Relaxed structures: F-43m AlP(110) on Pmc21 ScAlN2(110) [wurtzite (10-10)]

3 cells of AlP(110) on 2 of ScAlN2(110), with [1-1-2] along [1-10]; the film is strained by +4.3% and +1.4% in the plane and −1.2% along its normal. The learned potential PET-MAD placed the film on the substrate, for up to three pairs of terminations. DFT then relaxed up to 6 Å on each side of the interface, with the rest of the substrate held and the rest of the film rigid, and the same atoms of each slab alone.

The strained slab of F-43m AlP(110) alone (30 Al and 30 P atoms), relaxed in r2SCAN+rVV10:
60
Lattice="0 6.7844 0 -9.8678 0 0 0 0 30.72" pbc="T T F"
P -3.332 0.653 6.652
P -0.043 2.914 6.651
P -6.62 5.175 6.651
Al -5.592 0.407 7.23
Al -2.303 2.669 7.229
Al -8.88 4.929 7.229
Al -9.121 1.858 8.615
Al -5.831 4.118 8.615
Al -2.542 6.381 8.616
P -6.688 1.879 8.686
P -3.4 4.142 8.684
P -0.11 6.402 8.684
Al -5.824 0.721 10.609
P -3.382 0.729 10.578
Al -2.534 2.984 10.607
P -0.092 2.99 10.578
Al -9.112 5.245 10.608
P -6.67 5.25 10.578
Al -9.123 1.859 12.494
P -6.688 1.874 12.494
Al -5.834 4.121 12.494
P -3.398 4.136 12.494
Al -2.545 6.382 12.494
P -0.109 6.397 12.494
Al -5.834 0.729 14.403
P -3.398 0.744 14.402
Al -2.545 2.99 14.403
P -0.109 3.005 14.402
Al -9.123 5.252 14.403
P -6.688 5.266 14.402
Al -9.123 1.859 16.311
P -6.688 1.874 16.311
Al -5.834 4.121 16.311
P -3.398 4.136 16.311
Al -2.545 6.382 16.311
P -0.109 6.397 16.311
Al -5.834 0.729 18.219
P -3.398 0.744 18.219
Al -2.545 2.99 18.219
P -0.109 3.005 18.219
Al -9.123 5.252 18.219
P -6.688 5.266 18.219
Al -9.118 1.849 20.109
P -6.673 1.852 20.137
Al -5.829 4.11 20.109
P -3.384 4.114 20.137
Al -2.539 6.372 20.109
P -0.095 6.375 20.137
P -3.4 0.741 22.037
P -0.111 3.002 22.037
P -6.689 5.263 22.037
Al -5.838 0.721 22.102
Al -2.548 2.982 22.102
Al -9.127 5.244 22.102
Al -8.88 1.534 23.496
Al -5.59 3.796 23.496
Al -2.301 6.057 23.496
P -6.615 1.779 24.069
P -3.326 4.04 24.069
P -0.037 6.302 24.069
